Relaxed structures from a DFT study of interstitial H in amorphous In-Ga-Zn oxide (In:Ga:Zn = 3:2:1)

They can include metastable forms and reference structures, such as a clean host or a free molecule. Learned potentials proposed many of the starting structures, and made any amorphous part.

A periodic cell (Ga24In36O102Zn12), relaxed in r2SCAN:
174
Lattice="13.0278 0 0 0 13.0278 0 0 0 13.0278" pbc="T T T"
O 7.78 5.518 0.114
Ga 2.702 5.685 0.089
In 6.227 11.187 0.108
O 7.012 2.727 0.217
O 8.596 10.245 0.185
In 3.654 0.824 0.281
O 8.976 0.95 0.3
In 9.814 5.432 0.335
In 12.926 5.244 0.563
O 4.348 6.228 0.684
O 9.749 7.975 0.741
O 4.017 2.998 0.822
Ga 10.415 9.828 0.809
Zn 0.309 8.23 0.957
O 11.004 11.568 1.024
Ga 2.732 10.556 1.069
O 5.756 12.971 1.102
In 10.532 2.325 1.197
In 7.713 8.495 1.34
O 1.827 4.791 1.378
O 1.033 9.918 1.406
Zn 7.375 4.253 1.511
O 11.603 4.091 1.643
O 3.483 8.701 1.681
O 0.547 12.755 1.686
In 7.468 1.177 1.767
O 6.378 10.112 1.871
Ga 2.696 3.272 2.077
O 12.452 6.848 2.135
O 3.178 0.863 2.319
O 1.048 2.465 2.27
O 8.695 2.948 2.349
O 9.287 5.728 2.35
In 12.633 11.089 2.444
Ga 4.893 6.125 2.489
O 3.775 11.149 2.532
O 11.179 9.514 2.636
In 10.386 7.466 2.728
Ga 4.89 9.492 2.733
O 6.053 4.75 2.816
O 5.908 7.671 2.824
Ga 1.417 0.78 2.868
O 11.293 1.529 2.935
In 4.862 12.935 3.146
O 8.49 12.939 3.248
O 8.57 8.544 3.28
In 12.514 3.211 3.395
O 6.198 1.592 3.45
Zn 2.739 7.892 3.464
O 3.528 6.159 3.685
Ga 10.207 0.369 3.829
O 3.436 3.253 3.763
In 9.108 4.351 3.887
O 11.319 11.944 4.114
O 0.95 10.995 4.23
O 0.693 4.646 4.328
In 12.788 6.482 4.349
In 5.494 3.379 4.35
O 1.13 7.993 4.413
O 4.011 9.254 4.356
Zn 2.851 11.087 4.372
Zn 7.742 11.515 4.39
O 11.073 4.306 4.499
In 7.201 7.541 4.495
O 0.715 0.92 4.574
O 5.899 11.781 4.643
O 11.035 7.706 4.78
In 10.715 9.867 4.751
Zn 7.771 1.5 4.915
In 2.621 4.71 5.029
O 3.574 12.894 4.958
O 7.527 3.647 5.126
O 8.647 6.158 5.149
O 9.648 1.276 5.324
O 8.998 10.675 5.523
In 12.824 12.198 5.582
O 6.742 8.943 6.012
In 0.966 9.314 5.965
In 2.152 1.143 6.062
O 4.439 3.983 6.126
Ga 5.148 12.886 6.135
O 6.393 1.186 6.22
O 6.192 6.279 6.225
O 12.169 10.299 6.227
Ga 11.448 4.301 6.298
In 4.736 9.622 6.256
Ga 7.706 5.089 6.45
O 12.291 5.952 6.528
O 2.727 10.342 6.515
O 2.461 6.033 6.622
In 10.186 6.908 6.634
O 12.085 2.702 6.862
Zn 10.556 1.425 7.003
O 9.807 4.767 7.024
Zn 4.391 5.923 6.997
O 1.818 2.94 7.094
O 1.03 12.721 7.177
O 5.115 11.403 7.326
O 3.812 0.769 7.368
Ga 6.594 7.754 7.522
In 8.584 10.031 7.453
O 0.526 8.131 7.601
O 10.258 8.742 7.629
Ga 1.018 6.362 7.729
O 4.674 7.909 7.72
Zn 7.154 1.995 7.766
O 8.238 6.91 7.794
In 3.824 2.983 7.89
O 7.381 4.069 7.933
In 3.034 11.827 8.047
O 11.216 12.983 8.138
O 9.013 1.768 8.204
Ga 0.237 3.076 8.264
O 7.949 11.774 8.445
Zn 12.026 8.985 8.514
O 7.056 9.185 8.69
O 0.573 4.882 8.819
O 4.409 4.975 8.832
O 5.63 2.288 8.98
In 9.322 3.84 8.968
In 12.994 12.595 9.162
Ga 3.748 8.257 9.309
In 6.068 11.022 9.273
In 9.446 12.943 9.283
O 11.329 3.578 9.414
O 2.302 7.021 9.391
O 3.93 10.03 9.453
Ga 8.622 7.095 9.633
O 12.41 10.532 9.568
O 0.255 1.829 9.709
In 6.293 4.28 9.699
O 1.917 12.185 9.711
O 3.121 2.342 9.764
O 9.886 5.79 9.813
O 4.629 12.428 10.023
Ga 4.56 1.209 10.063
O 12.349 7.537 10.126
In 11.968 5.45 10.244
Ga 3.501 5.746 10.225
O 7.032 6.313 10.185
O 7.935 3.238 10.506
O 9.212 8.478 10.732
O 9.877 1.198 10.914
O 4.312 7.343 10.897
Zn 1.103 7.763 10.893
O 9.734 11.474 10.86
In 11.605 2.454 11.134
In 1.667 2.94 11.068
In 3.024 11.11 11.085
O 6.861 10.806 11.217
Ga 8.582 10.117 11.328
Ga 12.86 10.365 11.344
O 1.53 9.591 11.431
O 2.702 4.776 11.51
O 5.449 4.724 11.608
Zn 10.926 7.912 11.55
O 12.719 12.208 11.64
O 12.991 4.04 11.699
O 4.945 1.556 11.817
Ga 8.539 2.349 11.975
Ga 6.606 6.232 11.966
O 11.414 6.143 12.317
In 10.514 12.681 12.394
O 1.791 1.533 12.543
O 9.976 3.463 12.485
Ga 5.334 3.189 12.61
O 11.852 9.317 12.575
O 4.272 10.268 12.683
O 1.307 6.932 12.76
O 6.485 7.914 12.756
In 4.436 8.201 12.839
Ga 0.547 0.237 12.931
O 11.915 1.298 12.882
O 2.485 12.071 12.932

A periodic cell (Ga24HIn36O102Zn12, charge +1), relaxed in r2SCAN:
175
Lattice="13.0278 0 0 0 13.0278 0 0 0 13.0278" pbc="T T T"
Ga 2.767 5.681 0.137
O 7.601 5.868 0.16
O 8.514 10.206 0.25
In 3.683 0.844 0.319
O 8.951 0.997 0.319
O 7.049 2.87 0.324
In 6.295 11.065 0.264
O 4.468 6.12 0.749
O 9.741 7.937 0.671
O 3.969 3.029 0.849
In 12.819 5.044 0.756
Ga 10.359 9.816 0.825
O 10.958 11.566 1.068
O 5.773 12.934 1.139
Ga 2.768 10.638 1.192
In 10.522 2.364 1.323
In 7.673 8.301 1.335
O 1.802 4.835 1.393
Zn 0.784 8.035 1.389
O 1.07 9.908 1.363
Zn 7.564 4.435 1.543
O 0.548 12.706 1.7
In 7.448 1.23 1.793
O 3.532 8.701 1.934
O 11.688 3.935 1.97
Ga 2.689 3.315 2.144
O 9.354 5.588 2.172
O 12.596 6.761 2.203
O 6.537 10.2 2.204
O 3.198 0.809 2.339
O 1.077 2.458 2.312
O 8.71 2.902 2.435
In 12.614 11.024 2.433
Ga 4.976 6.081 2.544
In 10.45 7.339 2.612
O 11.174 9.434 2.606
O 3.825 11.15 2.636
Ga 1.44 0.757 2.849
O 6.205 4.78 2.922
O 5.944 7.661 2.896
Ga 4.961 9.493 2.88
O 11.276 1.398 3.008
O 8.621 8.355 3.233
O 8.466 12.907 3.167
In 4.889 12.953 3.195
O 6.217 1.588 3.506
In 12.556 2.984 3.65
Zn 2.884 7.824 3.676
Ga 10.168 0.209 3.844
O 3.5 3.225 3.801
O 3.629 6.081 3.77
In 9.19 4.348 3.872
Zn 7.592 11.268 3.865
O 11.357 11.822 4.126
O 1.02 10.961 4.256
In 5.582 3.382 4.408
O 0.741 4.541 4.422
In 12.829 6.373 4.387
O 1.162 7.931 4.433
In 7.253 7.477 4.541
O 4.081 9.25 4.512
Zn 2.927 11.088 4.468
O 0.715 0.957 4.57
O 11.089 4.216 4.658
O 11.081 7.599 4.721
O 5.911 11.802 4.69
In 10.647 9.761 4.769
Zn 7.799 1.371 4.943
O 3.584 12.908 5.012
In 2.679 4.651 5.102
O 7.635 3.605 5.191
O 8.709 6.106 5.21
O 8.879 10.727 5.208
O 9.654 1.066 5.393
In 12.87 12.193 5.547
In 1.064 9.296 5.947
In 2.195 1.155 6.06
O 6.814 8.905 6.051
O 4.511 4.006 6.18
O 12.246 10.277 6.219
Ga 5.202 12.891 6.163
O 6.398 1.237 6.265
Ga 11.434 4.302 6.45
O 6.319 6.27 6.366
In 4.795 9.598 6.404
Ga 7.77 5.002 6.492
O 12.347 5.944 6.586
O 2.495 6.075 6.614
In 10.18 6.949 6.625
O 2.764 10.328 6.626
Zn 10.573 1.381 7.035
O 12.1 2.697 6.973
O 1.876 2.96 7.086
Zn 4.443 5.942 7.064
O 10.102 9.002 7.102
In 8.321 10.247 7.149
O 9.862 4.859 7.238
O 1.036 12.756 7.177
O 3.832 0.786 7.404
O 5.145 11.425 7.388
Ga 0.988 6.322 7.645
Ga 6.74 7.742 7.636
O 0.504 8.166 7.643
Zn 7.196 2.013 7.812
O 4.802 7.898 7.811
In 3.872 2.983 7.932
O 7.426 4.102 8.046
O 8.42 6.981 7.998
Zn 11.716 9.547 8.004
In 3.078 11.879 8.086
O 11.231 12.924 8.203
O 9.066 1.815 8.259
Ga 0.345 3.092 8.281
O 7.914 11.904 8.408
O 7.08 9.316 8.648
O 0.681 4.884 8.867
O 4.343 4.983 8.88
O 5.66 2.321 9.03
In 9.318 3.843 9.133
In 0.027 12.693 9.178
O 2.378 7.186 9.325
In 9.443 12.966 9.331
Ga 3.95 8.248 9.432
In 6.107 11.089 9.353
O 11.332 3.7 9.537
O 12.556 10.415 9.455
Zn 0.771 8.444 9.602
O 4.038 10.026 9.615
O 0.272 1.866 9.733
O 1.908 12.058 9.736
O 3.128 2.334 9.807
In 6.259 4.337 9.768
Ga 8.59 7.059 9.852
O 12.183 7.465 10.007
Ga 4.612 1.273 10.149
O 4.615 12.486 10.065
Ga 3.34 5.802 10.202
O 6.897 6.419 10.219
In 12.105 5.454 10.401
O 9.709 5.727 10.492
O 7.894 3.253 10.602
O 9.208 8.522 10.784
O 9.888 1.237 10.948
O 9.751 11.496 10.904
O 4.373 7.24 10.991
In 1.702 2.949 11.134
In 11.608 2.459 11.194
In 3.135 11.191 11.159
O 1.383 9.541 11.264
Ga 12.662 10.452 11.306
O 6.871 10.892 11.295
Ga 8.574 10.146 11.375
O 2.584 4.854 11.528
Zn 11.008 7.938 11.51
O 5.396 4.721 11.644
O 12.713 12.273 11.562
O 13.004 3.981 11.822
O 5.004 1.603 11.899
H 1.486 8.831 11.943
Ga 6.268 6.42 11.984
Ga 8.544 2.39 12.057
O 11.647 9.482 12.447
O 11.607 6.189 12.462
In 10.458 12.725 12.47
O 1.8 1.512 12.569
O 9.985 3.517 12.581
Ga 5.361 3.25 12.715
In 9.621 5.636 12.821
O 6.241 8.131 12.833
O 4.22 10.266 12.839
O 11.899 1.292 12.947
Ga 0.529 0.244 12.954
O 2.022 7.398 12.982
In 4.119 8.164 12.99
O 2.465 12.083 12.962

A periodic cell (Ga24HIn36O102Zn12, charge +1), relaxed in HSE06:
175
Lattice="13.0278 0 0 0 13.0278 0 0 0 13.0278" pbc="T T T"
Ga 2.759 5.691 0.117
O 7.62 5.746 0.103
O 8.552 10.235 0.242
In 6.242 11.107 0.23
In 3.637 0.861 0.319
O 8.959 1.009 0.349
O 7.028 2.823 0.32
In 12.805 5.067 0.732
O 9.722 7.955 0.679
O 3.94 3.032 0.821
O 4.446 6.113 0.762
Ga 10.38 9.82 0.806
O 11.001 11.56 1.042
Ga 2.777 10.638 1.17
O 5.795 12.947 1.155
In 10.51 2.379 1.322
Zn 0.785 8.049 1.343
In 7.674 8.412 1.341
O 1.776 4.845 1.357
O 1.077 9.925 1.357
Zn 7.546 4.407 1.533
O 0.563 12.719 1.697
In 7.458 1.226 1.817
O 11.691 3.946 1.932
O 3.522 8.696 1.926
Ga 2.676 3.345 2.118
O 6.469 10.14 2.059
O 9.361 5.607 2.18
O 12.588 6.787 2.191
O 3.203 0.807 2.338
O 1.084 2.471 2.333
O 8.705 2.918 2.44
In 12.626 11.037 2.42
Ga 4.973 6.094 2.55
In 10.428 7.363 2.601
O 11.182 9.456 2.608
O 3.83 11.155 2.614
Ga 1.447 0.769 2.852
O 6.183 4.773 2.902
O 5.932 7.662 2.936
Ga 4.952 9.49 2.855
O 11.296 1.442 3.005
O 8.614 8.382 3.233
O 8.519 12.941 3.193
In 4.894 12.954 3.181
O 6.215 1.592 3.522
In 12.551 3.039 3.615
Zn 2.896 7.844 3.688
O 3.496 3.272 3.76
O 3.624 6.096 3.772
Ga 10.215 0.265 3.869
In 9.177 4.382 3.863
Zn 7.69 11.451 4.122
O 11.374 11.846 4.129
O 1.032 10.936 4.248
In 5.557 3.396 4.377
O 0.723 4.576 4.416
In 12.821 6.41 4.362
Zn 2.94 11.092 4.449
In 7.261 7.51 4.538
O 1.181 7.921 4.473
O 4.095 9.283 4.507
O 0.751 0.919 4.576
O 11.065 4.206 4.646
O 11.06 7.608 4.706
O 5.914 11.809 4.674
In 10.684 9.767 4.754
Zn 7.825 1.483 4.984
O 3.604 12.907 5.011
In 2.671 4.668 5.072
O 7.617 3.625 5.173
O 8.682 6.118 5.213
O 8.95 10.7 5.329
O 9.677 1.1 5.411
In 12.904 12.162 5.528
In 1.083 9.291 5.965
In 2.193 1.123 6.078
O 6.82 8.899 6.061
O 4.482 3.973 6.16
O 12.258 10.251 6.202
Ga 5.205 12.889 6.164
O 6.441 1.186 6.298
Ga 11.421 4.312 6.43
O 6.296 6.256 6.373
In 4.804 9.593 6.403
Ga 7.748 5.008 6.494
O 12.322 5.96 6.549
O 2.475 6.034 6.62
In 10.161 6.94 6.612
O 2.773 10.315 6.636
O 12.086 2.724 6.983
Zn 10.579 1.39 7.073
O 1.871 2.917 7.099
Zn 4.425 5.923 7.068
O 9.855 4.866 7.228
O 10.138 8.944 7.179
In 8.384 10.171 7.248
O 1.027 12.73 7.172
O 3.83 0.77 7.403
O 5.151 11.415 7.38
Ga 0.948 6.301 7.608
Ga 6.718 7.724 7.624
O 0.522 8.155 7.655
O 4.791 7.901 7.801
Zn 7.183 1.995 7.853
In 3.857 2.977 7.932
O 7.426 4.092 8.044
O 8.395 6.976 7.992
Zn 11.784 9.487 8.015
In 3.093 11.862 8.08
O 9.056 1.8 8.286
Ga 0.345 3.082 8.274
O 11.237 12.951 8.25
O 7.952 11.842 8.462
O 7.054 9.288 8.659
O 0.624 4.885 8.832
O 4.348 4.966 8.88
O 5.635 2.321 9.038
In 9.301 3.841 9.13
In 0.034 12.678 9.182
O 2.414 7.179 9.338
Ga 3.972 8.244 9.441
In 6.109 11.075 9.353
In 9.452 12.963 9.353
O 12.551 10.44 9.46
O 11.291 3.692 9.562
Zn 0.811 8.376 9.637
O 4.05 10.021 9.619
O 0.26 1.876 9.735
O 1.924 12.057 9.716
O 3.111 2.333 9.806
In 6.259 4.325 9.767
Ga 8.575 7.062 9.843
O 12.196 7.445 10.005
Ga 4.587 1.263 10.146
O 4.625 12.477 10.055
Ga 3.37 5.798 10.21
O 6.9 6.388 10.221
In 12.075 5.442 10.39
O 9.71 5.745 10.478
O 7.889 3.247 10.599
O 9.192 8.533 10.765
O 9.746 11.512 10.927
O 9.867 1.237 10.971
O 4.395 7.234 10.994
In 1.685 2.95 11.13
In 3.133 11.188 11.144
In 11.592 2.456 11.196
O 1.386 9.538 11.256
Ga 12.669 10.455 11.301
O 6.864 10.879 11.301
Ga 8.577 10.155 11.383
O 2.575 4.854 11.513
Zn 10.995 7.942 11.476
O 5.384 4.694 11.637
O 12.731 12.271 11.563
O 12.988 3.987 11.803
O 4.963 1.579 11.901
H 1.512 8.838 11.936
Ga 6.292 6.374 11.988
Ga 8.537 2.393 12.064
O 11.655 9.469 12.427
O 11.586 6.188 12.453
In 10.433 12.733 12.489
O 1.766 1.517 12.564
O 9.975 3.516 12.585
Ga 5.351 3.222 12.704
In 9.622 5.631 12.817
O 4.202 10.238 12.808
O 11.875 1.294 12.941
O 6.267 8.052 12.857
O 2.504 12.088 12.947
Ga 0.494 0.258 12.956
O 2.038 7.412 12.958
In 4.154 8.148 12.998

A periodic cell (Ga24HIn36O102Zn12, charge +1), relaxed in r2SCAN:
175
Lattice="13.0278 0 0 0 13.0278 0 0 0 13.0278" pbc="T T T"
In 3.733 0.622 0.185
Ga 2.971 5.377 0.217
O 7.582 6.01 0.207
O 8.523 10.157 0.24
In 6.243 10.922 0.23
O 8.95 1.016 0.295
O 7.032 2.923 0.356
O 9.795 7.907 0.647
O 3.866 3.55 0.815
In 12.792 5.228 0.835
O 4.55 6.187 0.777
Ga 10.376 9.773 0.827
O 11.013 11.511 0.971
O 5.728 12.874 1.041
Ga 2.778 10.607 1.179
In 10.519 2.379 1.345
In 7.699 8.173 1.25
O 1.091 9.9 1.3
Zn 7.547 4.487 1.604
O 1.781 4.934 1.596
O 0.556 12.684 1.686
In 7.464 1.24 1.762
O 11.751 3.897 1.911
O 3.511 8.754 1.918
O 3.246 0.989 2.212
O 9.282 5.569 2.194
O 6.502 10.212 2.243
Ga 2.93 2.976 2.283
O 1.157 2.504 2.351
O 8.717 2.893 2.446
H 2.03 5.511 2.356
O 12.392 6.638 2.387
In 12.646 10.943 2.403
Ga 4.945 6.047 2.599
O 11.113 9.456 2.615
O 3.804 11.217 2.608
In 10.42 7.331 2.67
Ga 1.412 0.759 2.797
Ga 4.96 9.427 2.896
O 6.153 4.743 3.001
O 5.855 7.642 2.995
O 11.285 1.439 3.06
O 8.494 12.852 3.094
In 4.907 12.955 3.14
O 8.552 8.334 3.153
O 6.18 1.599 3.377
O 3.358 6.048 3.536
Zn 2.703 7.899 3.5
In 12.583 3.053 3.633
Zn 7.634 11.108 3.697
Ga 10.182 0.209 3.836
In 9.163 4.328 3.916
O 3.573 3.111 3.991
O 11.387 11.83 4.097
O 1.012 10.931 4.222
In 12.79 6.393 4.432
Zn 2.906 11.083 4.442
O 0.754 0.938 4.529
O 0.755 4.554 4.483
O 4.044 9.32 4.512
In 5.711 3.282 4.588
In 7.249 7.512 4.563
O 1.18 7.892 4.569
O 11.083 4.242 4.667
O 6.169 12.105 4.692
O 11.063 7.699 4.793
In 10.684 9.815 4.796
Zn 7.635 0.747 4.864
O 3.609 12.905 4.942
In 2.699 4.674 5.133
O 8.854 10.698 5.144
O 8.745 6.206 5.235
O 7.672 3.735 5.289
O 9.524 0.901 5.409
In 12.905 12.201 5.513
In 2.213 1.218 5.998
O 6.771 8.978 6.04
In 1.063 9.295 6.014
O 6.29 1.433 6.143
O 4.534 4.086 6.241
O 12.269 10.318 6.247
Ga 5.161 12.978 6.154
O 6.328 6.347 6.386
In 4.736 9.605 6.438
Ga 11.419 4.352 6.462
Ga 7.817 5.126 6.548
O 12.347 5.987 6.609
O 2.739 10.372 6.647
O 2.517 6.091 6.652
In 10.193 7.036 6.659
Zn 10.505 1.415 6.971
O 12.056 2.732 6.982
O 1.864 2.988 7.078
Zn 4.462 5.967 7.125
O 10.081 9.092 7.147
In 8.295 10.321 7.115
O 1.047 12.821 7.14
O 3.822 0.836 7.349
O 9.869 4.935 7.275
O 5.123 11.486 7.345
Ga 6.74 7.813 7.639
Zn 7.194 2.153 7.687
Ga 0.997 6.352 7.665
O 0.525 8.199 7.735
O 4.797 7.922 7.826
In 3.851 3.033 7.953
O 8.415 7.035 8.009
Zn 11.707 9.595 8.034
O 7.431 4.188 8.082
In 3.051 11.95 8.069
O 9.032 1.878 8.23
O 11.195 12.997 8.161
Ga 0.33 3.114 8.271
O 7.882 11.982 8.371
O 7.067 9.388 8.634
O 0.684 4.899 8.871
O 4.339 4.999 8.932
O 5.668 2.348 9.014
In 13.017 12.743 9.129
In 9.32 3.872 9.152
In 9.426 -0.001 9.307
In 6.082 11.149 9.343
O 2.399 7.169 9.363
Ga 3.957 8.251 9.449
O 12.449 10.573 9.436
O 11.327 3.746 9.579
O 4.028 10.039 9.575
O 0.251 1.897 9.733
Zn 0.838 8.418 9.719
O 1.886 12.143 9.714
O 3.105 2.291 9.776
In 6.258 4.371 9.793
Ga 8.59 7.091 9.863
O 12.198 7.483 10.018
Ga 4.626 1.304 10.143
O 4.604 12.517 10.104
O 6.898 6.474 10.234
Ga 3.333 5.803 10.268
In 12.161 5.471 10.43
O 9.695 5.769 10.536
O 7.889 3.285 10.621
O 9.224 8.57 10.768
O 9.903 1.282 10.936
O 9.735 11.534 10.887
O 4.413 7.241 10.99
In 1.695 2.902 11.132
In 2.99 11.072 11.108
In 11.614 2.519 11.243
O 1.348 9.579 11.27
Ga 12.708 10.503 11.251
O 6.866 10.905 11.275
Ga 8.568 10.185 11.362
O 2.654 4.739 11.546
Zn 10.982 7.959 11.482
O 12.688 12.317 11.563
O 5.429 4.774 11.673
O 4.915 1.72 11.927
O 0.017 4.015 11.871
Ga 6.235 6.509 11.984
Ga 8.554 2.416 12.056
In 10.478 12.748 12.442
O 11.616 6.231 12.451
O 11.88 9.371 12.491
O 1.85 1.499 12.607
O 9.975 3.549 12.599
Ga 5.352 3.32 12.761
In 9.615 5.659 12.828
O 6.184 8.243 12.844
O 4.164 10.225 12.8
Ga 0.53 0.252 12.943
O 2.093 7.118 12.897
O 2.425 12.039 12.922
O 11.903 1.313 12.971
In 4.003 8.113 12.97
Zn 0.777 8.516 13.024

A periodic cell (Ga24HIn36O102Zn12, charge +1), relaxed in HSE06:
175
Lattice="13.0278 0 0 0 13.0278 0 0 0 13.0278" pbc="T T T"
In 3.72 0.625 0.191
Ga 2.963 5.399 0.204
O 7.603 5.998 0.196
O 8.543 10.148 0.246
In 6.23 10.946 0.239
O 8.947 1.023 0.31
O 7.02 2.914 0.356
O 9.814 7.904 0.643
O 3.855 3.558 0.809
In 12.765 5.235 0.839
O 4.545 6.184 0.785
Ga 10.402 9.768 0.818
O 11.032 11.506 0.958
O 5.732 12.884 1.047
In 7.732 8.193 1.213
Ga 2.799 10.611 1.174
O 1.106 9.921 1.292
In 10.506 2.381 1.351
Zn 7.547 4.493 1.604
O 1.749 4.97 1.555
O 0.566 12.697 1.68
In 7.466 1.252 1.775
O 11.758 3.879 1.888
O 3.521 8.767 1.921
O 3.248 0.994 2.21
O 9.28 5.562 2.214
O 6.499 10.216 2.233
Ga 2.953 2.967 2.28
H 2.004 5.516 2.328
O 1.177 2.525 2.388
O 12.363 6.623 2.401
In 12.657 10.951 2.388
O 8.715 2.895 2.451
Ga 4.935 6.05 2.605
O 11.127 9.461 2.609
O 3.814 11.233 2.599
In 10.404 7.327 2.663
Ga 1.411 0.773 2.799
Ga 4.968 9.428 2.9
O 6.141 4.746 2.995
O 5.821 7.642 3.041
O 11.289 1.458 3.064
O 8.533 8.312 3.12
O 8.507 12.869 3.105
In 4.913 12.961 3.141
O 6.177 1.605 3.381
O 3.338 6.048 3.522
Zn 2.716 7.906 3.511
In 12.574 3.086 3.618
Zn 7.645 11.125 3.708
Ga 10.197 0.226 3.849
In 9.149 4.33 3.92
O 3.595 3.148 3.971
O 11.396 11.837 4.097
O 1.022 10.92 4.203
In 12.788 6.422 4.429
Zn 2.914 11.092 4.427
O 0.783 0.905 4.535
O 0.737 4.573 4.491
O 4.049 9.348 4.516
In 5.705 3.295 4.578
In 7.248 7.521 4.551
O 1.185 7.899 4.583
O 11.056 4.212 4.668
O 6.17 12.114 4.681
O 11.039 7.704 4.78
In 10.7 9.817 4.778
Zn 7.641 0.756 4.872
O 3.618 12.909 4.943
In 2.692 4.679 5.109
O 8.72 6.218 5.242
O 8.863 10.653 5.153
O 7.654 3.754 5.28
O 9.534 0.897 5.42
In 12.931 12.172 5.489
In 2.203 1.185 6.024
O 6.767 8.966 6.03
In 1.082 9.286 6.033
O 6.295 1.418 6.155
O 4.508 4.069 6.238
O 12.283 10.294 6.222
Ga 5.163 12.973 6.151
O 6.312 6.339 6.397
In 4.742 9.607 6.44
Ga 11.403 4.363 6.452
Ga 7.799 5.132 6.551
O 12.324 6.001 6.579
O 2.496 6.063 6.648
In 10.165 7.043 6.643
O 2.744 10.36 6.666
Zn 10.501 1.415 6.993
O 12.037 2.756 6.999
O 1.861 2.949 7.09
Zn 4.444 5.956 7.133
In 8.316 10.297 7.13
O 1.031 12.794 7.132
O 10.091 9.075 7.172
O 9.862 4.951 7.273
O 5.127 11.48 7.34
O 3.816 0.82 7.353
Ga 0.961 6.334 7.629
Ga 6.729 7.81 7.621
Zn 7.181 2.147 7.705
O 0.534 8.184 7.739
O 4.793 7.931 7.821
In 3.842 3.027 7.956
O 8.401 7.045 8.009
Zn 11.739 9.581 8.025
O 7.434 4.187 8.085
In 3.069 11.937 8.072
O 9.019 1.867 8.249
O 11.197 13.019 8.201
Ga 0.33 3.105 8.265
O 7.913 11.945 8.397
O 7.05 9.389 8.613
O 0.639 4.901 8.839
O 4.346 4.989 8.938
O 5.653 2.355 9.024
In 9.309 3.865 9.144
In -0.001 12.74 9.124
In 9.434 13.024 9.324
O 2.438 7.174 9.38
O 12.427 10.599 9.431
In 6.095 11.144 9.35
Ga 3.987 8.252 9.46
O 11.291 3.746 9.609
O 4.051 10.037 9.599
O 0.246 1.904 9.732
Zn 0.869 8.368 9.738
O 1.896 12.128 9.697
O 3.1 2.298 9.781
In 6.262 4.367 9.794
Ga 8.582 7.101 9.858
O 12.224 7.458 10.041
Ga 4.615 1.304 10.146
O 4.62 12.519 10.089
O 6.909 6.455 10.243
Ga 3.362 5.807 10.279
In 12.155 5.455 10.43
O 9.694 5.793 10.537
O 7.894 3.294 10.625
O 9.217 8.579 10.765
O 9.72 11.552 10.914
O 9.89 1.282 10.952
O 4.443 7.238 10.998
In 1.692 2.902 11.137
In 2.993 11.07 11.103
In 11.604 2.513 11.243
Ga 12.705 10.513 11.235
O 1.345 9.596 11.253
O 6.863 10.896 11.294
Ga 8.57 10.19 11.377
O 2.647 4.747 11.539
Zn 10.983 7.952 11.473
O 12.696 12.321 11.565
O 5.433 4.763 11.672
O 4.889 1.716 11.933
O 0.011 4.003 11.85
Ga 6.246 6.492 11.985
Ga 8.551 2.417 12.059
O 11.604 6.205 12.452
O 11.882 9.376 12.47
In 10.465 12.755 12.458
O 1.838 1.493 12.603
O 9.964 3.546 12.611
Ga 5.342 3.314 12.762
In 9.608 5.646 12.79
O 4.179 10.216 12.798
Ga 0.507 0.265 12.943
O 2.13 7.152 12.875
O 6.2 8.214 12.855
O 2.463 12.035 12.911
O 11.884 1.313 12.968
In 4.035 8.113 12.982
Zn 0.811 8.551 13.002
